Relaxed structures: Fm-3m Pt(100) on P63/mmc YCuO2(11-22)

10 cells of Pt(100) on 1 of YCuO2(11-22), with [01-3] along [1-100]; the film is strained by −2.1% and −4.5% in the plane and +4.7% along its normal. The learned potential PET-MAD placed the film on the substrate, for up to three pairs of terminations. DFT then relaxed up to 6 Å on each side of the interface, with the rest of the substrate held and the rest of the film rigid, and the same atoms of each slab alone.

The interface (Cu22O44Pt60Y22), relaxed in r2SCAN+rVV10:
148
Lattice="6.0948 0 0 0 11.8803 0 0 0 43.2" pbc="T T F"
O 0.979 6.693 6.503
Cu 1.133 8.359 7.085
O 1.173 10.129 7.476
Y 5.937 5.588 7.734
Y 3.039 11.124 7.815
O 4.909 0.304 8.118
O 3.962 6.238 8.088
Cu 3.879 7.962 8.527
Cu 4.952 2.003 8.664
O 5.035 3.776 9.02
O 4.029 9.686 9.045
Y 6.091 10.678 9.251
Y 3.103 4.872 9.481
O 1.004 5.669 9.641
O 2.049 11.663 9.665
Cu 2.096 1.5 10.215
Cu 1.038 7.432 10.15
O 2.066 3.236 10.705
O 1.016 9.149 10.728
Y 0.016 4.115 11.009
Y 3.045 10.121 11.063
O 5.08 11.089 11.341
O 4.107 5.165 11.375
Cu 5.071 0.938 11.868
Cu 4.087 6.889 11.907
O 5.079 2.67 12.411
O 4.063 8.61 12.411
Y 3.047 3.648 12.714
Y 0 9.588 12.714
O 1.016 4.626 13.018
O 2.032 10.566 13.018
Cu 2.032 0.417 13.555
Cu 1.016 6.357 13.555
O 2.032 2.148 14.091
O 1.016 8.089 14.091
Y 0 3.127 14.395
Y 3.047 9.067 14.395
O 4.063 4.105 14.698
O 5.079 10.045 14.698
Cu 4.063 5.836 15.235
Cu 5.079 11.776 15.235
O 5.079 1.627 15.772
O 4.063 7.568 15.772
Y 3.047 2.606 16.075
Y 0 8.546 16.075
O 1.016 3.584 16.379
O 2.032 9.524 16.379
Cu 1.016 5.315 16.916
Cu 2.032 11.255 16.916
O 2.032 1.106 17.453
O 1.016 7.046 17.453
Y 0 2.085 17.756
Y 3.047 8.025 17.756
O 4.063 3.063 18.059
O 5.079 9.003 18.059
Cu 4.063 4.794 18.596
Cu 5.079 10.734 18.596
O 5.079 0.585 19.133
O 4.063 6.525 19.133
Y 3.047 1.563 19.436
Y 0 7.503 19.436
O 1.045 2.607 19.682
O 2.013 8.487 19.712
Cu 1.962 10.23 20.139
Cu 1.046 4.328 20.202
O 1.996 0.048 20.712
O 1.013 6.015 20.817
Y 0.042 1.194 21.12
Y 2.999 7.076 21.148
O 5.083 7.897 21.449
O 4.016 1.889 21.488
Cu 3.984 3.64 21.829
Cu 5.18 9.634 21.856
O 5.202 11.401 22.176
O 4.011 5.378 22.278
Y 3.075 0.035 22.695
Y 6.03 6.329 22.825
O 1.214 1.37 23.079
O 1.918 7.292 23.173
O 1.742 10.312 23.422
O 0.88 4.639 24.032
Y 0.221 11.579 24.149
Y 2.902 5.58 24.164
Cu 1.357 2.684 24.477
O 4.651 7.056 24.48
Cu 4.437 8.934 24.508
Cu 1.727 8.776 24.611
O 4.265 10.824 24.553
Pt 0.757 4.592 26.13
Pt 2.005 1.112 26.417
Pt 5.631 2.208 26.408
Pt 3.263 3.489 26.354
Pt 4.572 5.907 26.394
Pt 4.35 11.77 26.387
Pt 2.023 7.011 26.564
Pt 5.798 8.29 26.618
Pt 3.213 9.362 26.713
Pt 0.837 10.617 26.708
Pt 5.105 4.115 28.341
Pt 3.871 1.707 28.421
Pt 1.422 2.936 28.419
Pt 2.676 5.241 28.446
Pt 0.197 0.552 28.528
Pt 0.272 6.397 28.575
Pt 3.93 7.59 28.611
Pt 5.067 10.043 28.633
Pt 2.646 11.263 28.626
Pt 1.444 8.806 28.691
Pt 5.699 2.338 30.497
Pt 3.298 3.495 30.505
Pt 2.045 1.18 30.569
Pt 0.867 4.641 30.564
Pt 4.534 5.82 30.572
Pt 2.096 6.998 30.615
Pt 5.735 8.226 30.63
Pt 3.274 9.432 30.621
Pt 0.819 10.668 30.622
Pt 4.476 11.857 30.607
Pt 0.24 0.528 32.635
Pt 3.897 1.716 32.635
Pt 1.459 2.904 32.635
Pt 5.116 4.092 32.635
Pt 2.678 5.28 32.635
Pt 0.24 6.468 32.635
Pt 3.897 7.656 32.635
Pt 1.459 8.844 32.635
Pt 5.116 10.032 32.635
Pt 2.678 11.22 32.635
Pt 2.066 1.121 34.688
Pt 5.723 2.309 34.688
Pt 3.285 3.497 34.688
Pt 0.847 4.685 34.688
Pt 4.504 5.873 34.688
Pt 2.066 7.061 34.688
Pt 5.723 8.249 34.688
Pt 3.285 9.437 34.688
Pt 0.847 10.625 34.688
Pt 4.504 11.813 34.688
Pt 0.236 0.527 36.696
Pt 3.893 1.715 36.696
Pt 1.455 2.903 36.696
Pt 5.112 4.091 36.696
Pt 2.674 5.279 36.696
Pt 0.236 6.467 36.696
Pt 3.893 7.655 36.696
Pt 1.455 8.843 36.696
Pt 5.112 10.031 36.696
Pt 2.674 11.22 36.696

The strained slab of Fm-3m Pt(100) alone (Pt60), relaxed in r2SCAN+rVV10:
60
Lattice="6.0948 0 0 0 11.8803 0 0 0 24" pbc="T T F"
Pt 2.1 1.118 6.918
Pt 5.758 2.307 6.918
Pt 3.319 3.494 6.918
Pt 0.882 4.683 6.918
Pt 4.538 5.87 6.918
Pt 2.101 7.059 6.918
Pt 5.757 8.246 6.918
Pt 3.32 9.435 6.918
Pt 0.881 10.622 6.919
Pt 4.539 11.811 6.918
Pt 0.272 0.524 8.922
Pt 3.929 1.712 8.922
Pt 1.491 2.9 8.922
Pt 5.148 4.088 8.922
Pt 2.71 5.276 8.922
Pt 0.272 6.464 8.922
Pt 3.929 7.652 8.922
Pt 1.491 8.84 8.922
Pt 5.148 10.028 8.922
Pt 2.71 11.216 8.922
Pt 2.101 1.117 10.966
Pt 5.758 2.306 10.966
Pt 3.32 3.493 10.966
Pt 0.883 4.682 10.966
Pt 4.54 5.869 10.966
Pt 2.102 7.058 10.966
Pt 5.758 8.245 10.966
Pt 3.321 9.434 10.966
Pt 0.882 10.621 10.966
Pt 4.54 11.81 10.966
Pt 0.274 0.523 13.021
Pt 3.931 1.711 13.021
Pt 1.493 2.899 13.021
Pt 5.15 4.087 13.021
Pt 2.712 5.275 13.021
Pt 0.274 6.463 13.021
Pt 3.931 7.651 13.021
Pt 1.493 8.839 13.021
Pt 5.15 10.027 13.021
Pt 2.712 11.215 13.021
Pt 2.099 1.116 15.074
Pt 5.756 2.304 15.074
Pt 3.318 3.492 15.074
Pt 0.881 4.68 15.074
Pt 4.537 5.868 15.074
Pt 2.099 7.056 15.074
Pt 5.756 8.244 15.074
Pt 3.318 9.432 15.074
Pt 0.881 10.62 15.074
Pt 4.537 11.808 15.074
Pt 0.27 0.522 17.082
Pt 3.927 1.71 17.082
Pt 1.489 2.898 17.082
Pt 5.146 4.086 17.082
Pt 2.708 5.274 17.082
Pt 0.27 6.462 17.082
Pt 3.927 7.65 17.082
Pt 1.489 8.838 17.082
Pt 5.146 10.026 17.082
Pt 2.708 11.214 17.082
